Relaxed structures: Fm-3m ZrB12(111) on Fm-3m Au(111)

4 cells of ZrB12(111) on 13 of Au(111), with [01-1] along [3-41]; the film is strained by +0.3% and +0.3% in the plane and +0.1% along its normal. The learned potential PET-MAD placed the film on the substrate, for up to three pairs of terminations. DFT then relaxed up to 6 Å on each side of the interface, with the rest of the substrate held and the rest of the film rigid, and the same atoms of each slab alone.

The interface (65 Au, 144 B and 12 Zr atoms), relaxed in r2SCAN+rVV10:
221
Lattice="-2.9074 10.0714 0 -7.2684 -7.5535 0 0 0 38.4" pbc="T T F"
Au -7.267 -5.878 7.684
Au -5.813 -3.36 7.684
Au -7.267 -0.842 7.684
Au -4.359 -0.842 7.684
Au -1.452 -0.842 7.684
Au -8.721 1.676 7.684
Au -5.813 1.676 7.684
Au -2.906 1.676 7.684
Au -7.267 4.194 7.684
Au -4.359 4.194 7.684
Au -1.452 4.194 7.684
Au -5.813 6.711 7.684
Au -2.906 6.711 7.684
Au -5.814 -5.04 10.112
Au -7.268 -2.522 10.112
Au -4.361 -2.522 10.112
Au -8.722 -0.004 10.112
Au -5.814 -0.004 10.112
Au -2.907 -0.004 10.112
Au -7.268 2.514 10.112
Au -4.361 2.514 10.112
Au -1.454 2.514 10.112
Au -5.814 5.032 10.112
Au -2.907 5.032 10.112
Au -4.361 7.549 10.112
Au -2.907 10.067 10.112
Au -7.268 -4.196 12.483
Au -4.361 -4.196 12.483
Au -8.722 -1.679 12.483
Au -5.815 -1.679 12.483
Au -2.907 -1.679 12.483
Au -7.268 0.839 12.483
Au -4.361 0.839 12.483
Au -1.454 0.839 12.483
Au -8.722 3.357 12.483
Au -5.815 3.357 12.483
Au -2.907 3.357 12.483
Au -4.361 5.875 12.483
Au -2.907 8.393 12.483
Au -7.247 -5.884 14.757
Au -4.333 -0.902 14.809
Au -7.314 -0.844 14.817
Au -5.76 1.714 14.824
Au -5.838 -3.365 14.852
Au -1.454 -0.895 14.856
Au -2.862 1.637 14.855
Au -8.688 1.702 14.852
Au -7.202 4.208 14.855
Au -4.339 4.197 14.944
Au -1.477 4.224 14.855
Au -5.778 6.693 14.942
Au -2.905 6.708 14.96
Au -5.8 -0.038 17.057
Au -5.766 -5.3 17.181
Au -0.239 0.085 17.184
Au -1.257 2.688 17.189
Au -7.734 -2.17 17.346
Au -2.978 -0.567 17.332
Au -6.714 2.748 17.332
Au -5.033 -2.681 17.383
Au -8.489 0.661 17.372
Au -3.911 2.019 17.36
Au -3.184 4.764 17.477
Au -5.913 5.422 17.479
Au -3.976 7.461 17.477
B -4.243 -1.418 19.104
B -7.839 -0.627 19.111
B -5.354 2.092 19.108
B -7.476 -6.822 19.242
B -3.755 -3.11 19.165
B -2.568 -1.866 19.18
B -4.138 3.344 19.174
B -5.805 3.766 19.172
B -1.796 5.689 19.164
B -2.266 7.349 19.182
B -6.331 -5.567 19.256
B -0.713 2.357 19.258
Zr -6.574 -3.026 20.016
Zr -2.828 0.849 20.008
Zr -8.072 2.159 20.012
Zr -4.365 5.88 20.044
B -5.044 -0.686 20.42
B -6.803 -0.298 20.424
B -5.588 1.027 20.411
B -5.323 -5.275 20.548
B -4.102 -4.013 20.527
B -0.467 -0.278 20.536
B -1.474 3.082 20.547
B -3.178 3.508 20.533
B -6.535 4.357 20.547
B -1.942 4.769 20.54
B -2.885 8.104 20.536
B -1.691 -1.527 20.55
B -5.331 -1.689 21.921
B -7.045 -1.272 21.939
B -4.091 -0.418 21.943
B -7.528 0.438 21.929
B -4.583 1.277 21.91
B -6.31 1.714 21.926
B -6.093 -4.596 22.003
B -7.736 -4.196 22.001
B -4.869 -3.313 21.957
B -8.213 -2.49 21.97
B -2.45 -0.821 21.987
B -1.214 0.449 21.986
B -9.166 0.847 21.976
B -1.69 2.071 21.999
B -3.413 2.49 21.967
B -9.664 2.553 21.987
B -6.781 3.335 21.976
B -8.497 3.775 21.998
B -3.907 4.208 21.995
B -5.547 4.616 21.999
B -2.673 5.49 21.988
B -6.042 6.328 21.987
B -3.137 7.116 21.995
B -4.864 7.542 21.997
B -5.093 -4.306 23.426
B -6.062 -0.989 23.402
B -1.465 -0.546 23.432
B -4.83 0.297 23.397
B -6.552 0.724 23.397
B -2.441 2.788 23.431
B -7.504 4.048 23.435
B -1.205 4.081 23.432
B -2.924 4.494 23.432
B -6.284 5.332 23.434
B -3.878 7.825 23.437
B -2.646 9.1 23.428
Zr -7.266 -5.858 24.105
Zr -3.632 -2.081 24.105
Zr -8.72 -0.822 24.105
Zr -5.086 2.955 24.105
B -5.799 -3.631 24.79
B -7.524 -3.205 24.79
B -6.292 -1.924 24.79
B -2.165 0.146 24.79
B -3.89 0.572 24.79
B -7.253 1.405 24.79
B -8.978 1.831 24.79
B -2.658 1.853 24.79
B -7.746 3.112 24.79
B -3.619 5.182 24.79
B -5.343 5.608 24.79
B -4.112 6.889 24.79
B -6.045 -4.628 26.239
B -7.772 -4.201 26.238
B -4.812 -3.346 26.238
B -8.265 -2.492 26.239
B -5.307 -1.638 26.239
B -7.033 -1.211 26.238
B -2.411 -0.851 26.239
B -4.138 -0.425 26.238
B -7.499 0.408 26.239
B -1.178 0.431 26.238
B -9.226 0.834 26.238
B -4.631 1.284 26.239
B -6.266 1.69 26.238
B -1.673 2.139 26.239
B -9.718 2.543 26.239
B -3.398 2.566 26.238
B -6.761 3.398 26.239
B -8.486 3.825 26.238
B -3.865 4.184 26.239
B -5.592 4.611 26.238
B -2.631 5.467 26.238
B -6.084 6.32 26.239
B -3.126 7.174 26.239
B -4.852 7.602 26.238
B -6.783 -3.897 27.666
B -5.541 -2.628 27.71
B -7.261 -2.192 27.692
B -3.149 -0.12 27.666
B -8.237 1.139 27.666
B -1.907 1.149 27.71
B -3.627 1.585 27.692
B -6.995 2.408 27.71
B -8.715 2.843 27.692
B -4.603 4.916 27.666
B -3.361 6.185 27.71
B -5.081 6.62 27.692
Zr -5.855 -0.029 28.277
Zr -2.221 3.748 28.277
Zr -7.308 5.007 28.277
Zr -3.674 8.783 28.277
B -7.023 -4.866 29.001
B -3.389 -1.09 29.001
B -8.477 0.169 29.001
B -4.843 3.946 29.001
B -6.478 -6.508 29.082
B -2.844 -2.731 29.082
B -4.608 -2.333 29.127
B -7.932 -1.472 29.082
B -0.974 1.444 29.127
B -4.298 2.305 29.082
B -6.061 2.703 29.127
B -2.427 6.479 29.127
B -7.985 -4.385 30.353
B -8.416 -2.67 30.361
B -4.351 -0.609 30.353
B -9.439 0.65 30.353
B -4.782 1.106 30.361
B -9.87 2.365 30.361
B -5.805 4.427 30.353
B -6.236 6.142 30.361
B -6.092 -4.837 30.491
B -4.97 -3.548 30.502
B -2.458 -1.06 30.491
B -7.545 0.199 30.491
B -1.336 0.228 30.502
B -6.424 1.487 30.502
B -3.911 3.975 30.491
B -2.789 5.264 30.502
B -5.482 -1.847 30.666
B -7.133 -1.449 30.702
B -1.848 1.93 30.666
B -3.499 2.327 30.702
B -6.935 3.188 30.666
B -8.587 3.586 30.702
B -3.301 6.965 30.666
B -4.953 7.363 30.702

The strained slab of Fm-3m ZrB12(111) alone (144 B and 12 Zr atoms), relaxed in r2SCAN+rVV10:
156
Lattice="-2.9074 10.0714 0 -7.2684 -7.5535 0 0 0 25.6" pbc="T T F"
B -7.476 -6.759 7.091
B -6.372 -5.591 7.085
B -7.929 -5.218 7.084
B -3.841 -2.982 7.091
B -2.737 -1.814 7.085
B -8.929 -1.723 7.091
B -4.295 -1.442 7.084
B -7.825 -0.555 7.085
B -9.383 -0.183 7.084
B -5.295 2.054 7.091
B -4.191 3.222 7.085
B -5.749 3.594 7.084
Zr -6.548 -2.944 7.838
Zr -2.913 0.833 7.838
Zr -8.001 2.092 7.838
Zr -4.367 5.869 7.838
B -5.32 -5.297 8.327
B -4.108 -4.05 8.322
B -1.686 -1.521 8.327
B -5.088 -0.688 8.324
B -6.774 -0.262 8.327
B -0.474 -0.273 8.322
B -5.562 0.986 8.322
B -1.454 3.089 8.324
B -3.14 3.515 8.327
B -6.542 4.348 8.324
B -1.928 4.763 8.322
B -2.907 8.125 8.324
B -6.081 -4.595 9.784
B -7.723 -4.188 9.78
B -4.852 -3.323 9.778
B -8.21 -2.487 9.778
B -5.321 -1.694 9.783
B -7.04 -1.267 9.785
B -2.446 -0.818 9.784
B -4.088 -0.412 9.781
B -7.534 0.441 9.784
B -1.218 0.454 9.778
B -9.176 0.847 9.781
B -4.576 1.29 9.778
B -6.306 1.713 9.778
B -1.687 2.082 9.783
B -9.664 2.548 9.778
B -3.406 2.51 9.785
B -6.775 3.341 9.783
B -8.494 3.769 9.785
B -3.9 4.217 9.784
B -5.542 4.624 9.781
B -2.672 5.489 9.778
B -6.03 6.325 9.778
B -3.141 7.118 9.783
B -4.86 7.546 9.785
B -5.099 -4.316 11.234
B -6.058 -0.991 11.239
B -1.465 -0.539 11.234
B -4.826 0.297 11.235
B -6.553 0.72 11.234
B -2.424 2.786 11.239
B -7.512 4.045 11.239
B -1.192 4.074 11.235
B -2.919 4.497 11.234
B -6.28 5.333 11.235
B -3.878 7.822 11.239
B -2.646 9.109 11.235
Zr -7.266 -5.863 11.916
Zr -3.632 -2.086 11.916
Zr -8.72 -0.827 11.916
Zr -5.085 2.95 11.916
B -5.799 -3.636 12.601
B -7.524 -3.21 12.601
B -6.292 -1.929 12.602
B -2.165 0.141 12.601
B -3.89 0.567 12.601
B -7.253 1.4 12.601
B -8.977 1.826 12.601
B -2.658 1.848 12.602
B -7.746 3.107 12.602
B -3.619 5.177 12.601
B -5.343 5.603 12.601
B -4.112 6.884 12.602
B -6.045 -4.633 14.05
B -7.772 -4.206 14.049
B -4.812 -3.351 14.049
B -8.265 -2.497 14.05
B -7.033 -1.216 14.049
B -2.411 -0.856 14.05
B -4.138 -0.43 14.049
B -7.499 0.403 14.05
B -1.178 0.426 14.049
B -9.226 0.829 14.049
B -4.631 1.279 14.05
B -6.266 1.685 14.049
B -9.718 2.538 14.05
B -3.398 2.561 14.049
B -8.486 3.82 14.049
B -3.865 4.179 14.05
B -5.591 4.606 14.049
B -2.631 5.462 14.049
B -6.084 6.315 14.05
B -4.852 7.597 14.049
B -5.307 -1.643 14.05
B -1.673 2.134 14.05
B -6.76 3.393 14.05
B -3.126 7.169 14.05
B -6.783 -3.902 15.477
B -5.541 -2.633 15.521
B -7.261 -2.197 15.503
B -3.149 -0.125 15.477
B -8.237 1.134 15.477
B -1.907 1.144 15.521
B -3.627 1.58 15.503
B -6.995 2.403 15.521
B -8.715 2.838 15.503
B -4.602 4.911 15.477
B -3.361 6.18 15.521
B -5.081 6.615 15.503
Zr -5.855 -0.034 16.088
Zr -2.22 3.743 16.088
Zr -7.308 5.002 16.088
Zr -3.674 8.778 16.088
B -7.023 -4.871 16.812
B -3.389 -1.095 16.812
B -8.477 0.164 16.812
B -4.843 3.941 16.812
B -6.478 -6.513 16.893
B -2.844 -2.736 16.893
B -4.608 -2.338 16.939
B -7.932 -1.477 16.893
B -0.974 1.439 16.939
B -4.298 2.3 16.893
B -6.061 2.698 16.939
B -2.427 6.474 16.939
B -7.985 -4.39 18.164
B -8.416 -2.675 18.172
B -4.351 -0.614 18.164
B -9.439 0.645 18.164
B -4.782 1.101 18.172
B -9.87 2.36 18.172
B -5.805 4.422 18.164
B -6.236 6.137 18.172
B -6.092 -4.842 18.302
B -4.97 -3.553 18.314
B -2.457 -1.065 18.302
B -7.545 0.194 18.302
B -1.336 0.223 18.314
B -6.424 1.482 18.314
B -3.911 3.97 18.302
B -2.789 5.259 18.314
B -5.482 -1.852 18.477
B -7.133 -1.454 18.513
B -1.847 1.925 18.477
B -3.499 2.322 18.513
B -6.935 3.183 18.477
B -8.587 3.581 18.513
B -3.301 6.96 18.477
B -4.953 7.358 18.513

The interface (65 Au, 144 B and 12 Zr atoms), relaxed in r2SCAN+rVV10:
221
Lattice="-2.9074 10.0714 0 -7.2684 -7.5535 0 0 0 35.84" pbc="T T F"
Au -7.267 -5.878 6.524
Au -5.813 -3.36 6.524
Au -7.267 -0.842 6.524
Au -4.359 -0.842 6.524
Au -1.452 -0.842 6.524
Au -8.721 1.676 6.524
Au -5.813 1.676 6.524
Au -2.906 1.676 6.524
Au -7.267 4.194 6.524
Au -4.359 4.194 6.524
Au -1.452 4.194 6.524
Au -5.813 6.711 6.524
Au -2.906 6.711 6.524
Au -5.814 -5.04 8.952
Au -7.268 -2.522 8.952
Au -4.361 -2.522 8.952
Au -8.722 -0.004 8.952
Au -5.814 -0.004 8.952
Au -2.907 -0.004 8.952
Au -7.268 2.514 8.952
Au -4.361 2.514 8.952
Au -1.454 2.514 8.952
Au -5.814 5.032 8.952
Au -2.907 5.032 8.952
Au -4.361 7.549 8.952
Au -2.907 10.067 8.952
Au -7.268 -4.196 11.323
Au -4.361 -4.196 11.323
Au -8.722 -1.679 11.323
Au -5.815 -1.679 11.323
Au -2.907 -1.679 11.323
Au -7.268 0.839 11.323
Au -4.361 0.839 11.323
Au -1.454 0.839 11.323
Au -8.722 3.357 11.323
Au -5.815 3.357 11.323
Au -2.907 3.357 11.323
Au -4.361 5.875 11.323
Au -2.907 8.393 11.323
Au -7.3 -0.914 13.63
Au -2.87 1.603 13.63
Au -7.195 -5.895 13.662
Au -5.817 -3.386 13.666
Au -4.349 -0.829 13.682
Au -8.668 1.689 13.66
Au -5.81 1.72 13.654
Au -4.315 4.156 13.692
Au -1.442 4.153 13.714
Au -5.817 6.718 13.738
Au -2.931 6.662 13.687
Au -1.447 -0.883 13.769
Au -7.227 4.212 13.765
Au -8.754 -0.039 15.922
Au -5.981 0.051 15.876
Au -1.443 2.329 15.914
Au -4.513 -2.428 15.99
Au -4.276 2.323 16.002
Au -10.06 2.502 15.977
Au -5.621 4.968 16.041
Au -5.745 -4.966 16.129
Au -7.309 -2.595 16.132
Au -2.832 4.936 16.133
Au -4.342 7.456 16.131
Au -2.887 -0.19 16.241
Au -7.188 2.618 16.222
B -5.646 6.236 17.919
B -7.352 -4.446 18.01
B -4.342 -3.424 17.956
B -6.685 -1.39 17.988
B -7.066 0.241 17.996
B -4.223 1.059 18.035
B -2.954 2.309 18.035
B -3.416 3.911 18.048
B -2.621 6.974 17.98
B -0.746 0.172 18.116
B -8.785 0.694 18.055
B -5.865 1.512 18.084
B -1.258 1.914 18.105
B -9.264 2.347 18.135
B -6.319 3.312 18.235
B -8.003 3.733 18.215
B -5.013 -1.816 18.349
B -1.918 -1.089 18.258
B -3.77 -0.621 18.29
B -5.159 4.555 18.322
B -5.552 -4.698 18.366
B -7.816 -2.776 18.384
B -2.246 5.195 18.372
B -4.289 7.356 18.389
B -6.629 -3.978 19.505
B -5.102 -3.158 19.48
B -6.593 -2.226 19.509
B -7.764 0.95 19.5
B -1.515 0.894 19.537
B -3.234 1.273 19.503
B -3.871 4.683 19.497
B -4.867 6.101 19.462
B -3.107 6.27 19.481
B -6.562 2.203 19.578
B -8.281 2.634 19.571
B -2.722 -0.392 19.661
Zr -5.38 -0.025 20.238
Zr -3.109 8.776 20.178
Zr -1.791 3.405 20.263
Zr -6.889 4.663 20.337
B -6.665 -5.031 20.886
B -4.204 -2.714 20.886
B -7.498 -1.669 20.885
B -2.961 -1.4 20.944
B -8.03 0.017 20.88
B -0.566 1.189 20.905
B -3.9 2.003 20.887
B -5.608 2.491 20.917
B -9.004 3.334 20.915
B -4.315 3.735 20.883
B -2.025 6.329 20.87
B -5.421 6.924 20.883
B -5.605 -4.806 22.353
B -7.331 -4.378 22.352
B -4.436 -3.592 22.352
B -7.797 -2.76 22.353
B -4.929 -1.883 22.352
B -6.564 -1.478 22.352
B -1.971 -1.029 22.353
B -3.696 -0.601 22.352
B -7.059 0.23 22.353
B -0.802 0.185 22.352
B -8.784 0.658 22.352
B -4.163 1.017 22.353
B -5.89 1.443 22.352
B -1.294 1.894 22.352
B -9.251 2.276 22.353
B -2.929 2.299 22.352
B -6.382 3.153 22.352
B -8.017 3.558 22.352
B -3.424 4.007 22.353
B -5.15 4.434 22.352
B -2.255 5.22 22.352
B -5.616 6.053 22.353
B -2.748 6.929 22.352
B -4.383 7.335 22.352
B -7.084 -7.083 23.801
B -5.851 -5.803 23.8
B -7.576 -5.376 23.8
B -3.45 -3.306 23.801
B -8.538 -2.047 23.801
B -2.217 -2.026 23.8
B -3.942 -1.599 23.8
B -7.304 -0.767 23.8
B -9.03 -0.34 23.8
B -4.903 1.73 23.801
B -3.67 3.01 23.8
B -5.395 3.436 23.8
Zr -6.111 -3.15 24.486
Zr -2.476 0.626 24.486
Zr -7.564 1.885 24.486
Zr -3.93 5.662 24.486
B -4.644 -0.923 25.165
B -6.368 -0.496 25.164
B -5.137 0.783 25.164
B -1.01 2.854 25.165
B -2.734 3.28 25.164
B -6.098 4.113 25.165
B -7.822 4.539 25.164
B -1.503 4.56 25.164
B -6.591 5.819 25.164
B -2.464 7.889 25.165
B -4.188 8.316 25.164
B -2.956 9.595 25.164
B -5.655 -4.825 26.614
B -7.297 -4.42 26.615
B -4.421 -3.542 26.612
B -7.789 -2.709 26.614
B -4.891 -1.918 26.613
B -6.617 -1.49 26.613
B -2.021 -1.048 26.614
B -3.663 -0.643 26.615
B -7.109 0.211 26.614
B -0.787 0.235 26.612
B -8.751 0.616 26.615
B -4.155 1.068 26.614
B -5.875 1.494 26.612
B -1.257 1.859 26.613
B -9.243 2.327 26.614
B -2.983 2.286 26.613
B -6.345 3.118 26.613
B -8.071 3.545 26.613
B -3.475 3.987 26.614
B -5.117 4.393 26.615
B -2.241 5.27 26.612
B -5.609 6.103 26.614
B -2.711 6.894 26.613
B -4.437 7.322 26.613
B -4.655 -4.55 28.072
B -8.058 -3.709 28.072
B -5.627 -1.186 28.071
B -1.021 -0.773 28.072
B -4.424 0.067 28.072
B -6.109 0.485 28.072
B -9.511 1.326 28.072
B -1.993 2.591 28.071
B -7.081 3.85 28.071
B -2.474 4.262 28.072
B -5.877 5.103 28.072
B -3.447 7.626 28.071
Zr -6.846 -6.087 28.522
Zr -3.212 -2.31 28.522
Zr -8.3 -1.051 28.522
Zr -4.666 2.726 28.522
B -5.441 -3.785 29.309
B -6.998 -3.403 29.302
B -5.888 -2.247 29.314
B -1.807 -0.008 29.309
B -3.364 0.374 29.302
B -6.894 1.251 29.309
B -2.254 1.53 29.314
B -8.452 1.633 29.302
B -7.342 2.789 29.314
B -3.26 5.028 29.309
B -4.818 5.41 29.302
B -3.707 6.566 29.314

The strained slab of Fm-3m ZrB12(111) alone (144 B and 12 Zr atoms), relaxed in r2SCAN+rVV10:
156
Lattice="-2.9074 10.0714 0 -7.2684 -7.5535 0 0 0 25.6" pbc="T T F"
B -7.734 -2.596 7.083
B -2.767 -1.676 7.055
B -3.782 -0.49 7.072
B -9.228 2.385 7.137
B -6.174 3.079 7.116
B -4.543 7.187 7.117
B -4.636 -2.009 7.2
B -0.368 0.822 7.206
B -1.252 2.174 7.212
B -4.966 4.302 7.156
B -2.104 5.437 7.181
B -5.832 1.391 7.309
B -5.378 -4.91 7.411
B -7.26 -4.225 7.355
B -6.847 0.092 7.414
B -4.17 1.068 7.357
B -2.844 2.496 7.448
B -4.253 -3.703 7.465
B -6.282 -1.516 7.516
B -8.939 0.787 7.528
B -7.81 3.521 7.522
B -3.251 4.167 7.59
B -2.908 7.066 7.573
B -5.529 5.845 7.683
B -2.695 -0.359 8.589
B -1.456 0.899 8.647
B -5.233 -2.703 8.719
B -6.967 -2.631 8.704
B -6.705 2.344 8.652
B -8.436 2.379 8.714
B -2.891 5.676 8.727
B -4.368 6.571 8.743
B -6.234 -4.196 8.769
B -7.714 0.801 8.778
B -3.185 1.376 8.778
B -4.423 4.812 8.756
Zr -5.206 -0.146 9.443
Zr -1.676 3.384 9.507
Zr -6.925 4.816 9.585
Zr -3.208 8.684 9.6
B -6.562 -5.147 10.13
B -4.178 -2.541 10.094
B -7.56 -1.867 10.124
B -2.946 -1.251 10.065
B -8.007 -0.143 10.136
B -0.569 1.168 10.105
B -3.953 2.053 10.132
B -5.704 2.475 10.087
B -9.036 3.198 10.125
B -4.492 3.766 10.115
B -1.984 6.113 10.119
B -5.309 7.135 10.103
B -5.607 -4.821 11.574
B -7.333 -4.393 11.573
B -4.438 -3.607 11.574
B -7.799 -2.775 11.574
B -4.931 -1.898 11.574
B -6.566 -1.493 11.573
B -1.973 -1.044 11.574
B -3.699 -0.616 11.573
B -7.061 0.215 11.574
B -0.804 0.17 11.574
B -8.787 0.643 11.573
B -4.165 1.002 11.574
B -5.892 1.428 11.574
B -1.297 1.879 11.574
B -9.253 2.261 11.574
B -2.932 2.284 11.573
B -6.385 3.138 11.574
B -8.02 3.543 11.573
B -3.427 3.992 11.574
B -5.152 4.419 11.573
B -2.258 5.205 11.574
B -5.619 6.038 11.574
B -2.751 6.914 11.574
B -4.386 7.32 11.573
B -7.086 -7.098 13.022
B -5.853 -5.818 13.022
B -7.578 -5.391 13.022
B -3.452 -3.321 13.022
B -8.54 -2.062 13.022
B -2.219 -2.041 13.022
B -3.944 -1.614 13.022
B -7.307 -0.782 13.022
B -9.032 -0.355 13.022
B -4.906 1.715 13.022
B -3.673 2.995 13.022
B -5.398 3.421 13.022
Zr -6.113 -3.165 13.708
Zr -2.479 0.611 13.708
Zr -7.566 1.87 13.708
Zr -3.932 5.647 13.708
B -4.647 -0.938 14.386
B -6.37 -0.511 14.386
B -5.139 0.768 14.386
B -1.012 2.839 14.386
B -2.736 3.265 14.386
B -6.1 4.098 14.386
B -7.824 4.524 14.386
B -1.505 4.545 14.386
B -6.593 5.804 14.386
B -2.466 7.874 14.386
B -4.19 8.301 14.386
B -2.959 9.58 14.386
B -5.658 -4.84 15.836
B -7.299 -4.434 15.837
B -4.424 -3.557 15.834
B -7.792 -2.724 15.836
B -4.893 -1.933 15.835
B -6.62 -1.505 15.835
B -2.024 -1.063 15.836
B -3.665 -0.658 15.837
B -7.112 0.196 15.836
B -0.79 0.22 15.834
B -8.753 0.601 15.837
B -4.157 1.053 15.836
B -5.878 1.479 15.834
B -1.259 1.844 15.835
B -9.245 2.312 15.836
B -2.986 2.271 15.835
B -6.347 3.103 15.835
B -8.074 3.53 15.835
B -3.477 3.972 15.836
B -5.119 4.378 15.837
B -2.243 5.255 15.834
B -5.611 6.088 15.836
B -2.713 6.879 15.835
B -4.439 7.307 15.835
B -4.657 -4.565 17.294
B -8.06 -3.724 17.294
B -5.63 -1.201 17.292
B -1.023 -0.788 17.294
B -4.426 0.052 17.294
B -6.111 0.47 17.294
B -9.514 1.311 17.294
B -1.995 2.576 17.292
B -7.083 3.835 17.292
B -2.477 4.247 17.294
B -5.88 5.088 17.294
B -3.449 7.611 17.292
Zr -6.848 -6.102 17.744
Zr -3.214 -2.325 17.744
Zr -8.302 -1.066 17.744
Zr -4.668 2.711 17.744
B -5.443 -3.8 18.531
B -7.001 -3.418 18.524
B -5.89 -2.262 18.536
B -1.809 -0.023 18.531
B -3.366 0.359 18.524
B -6.897 1.236 18.531
B -2.256 1.515 18.536
B -8.454 1.618 18.524
B -7.344 2.774 18.536
B -3.263 5.013 18.531
B -4.82 5.395 18.524
B -3.71 6.551 18.536
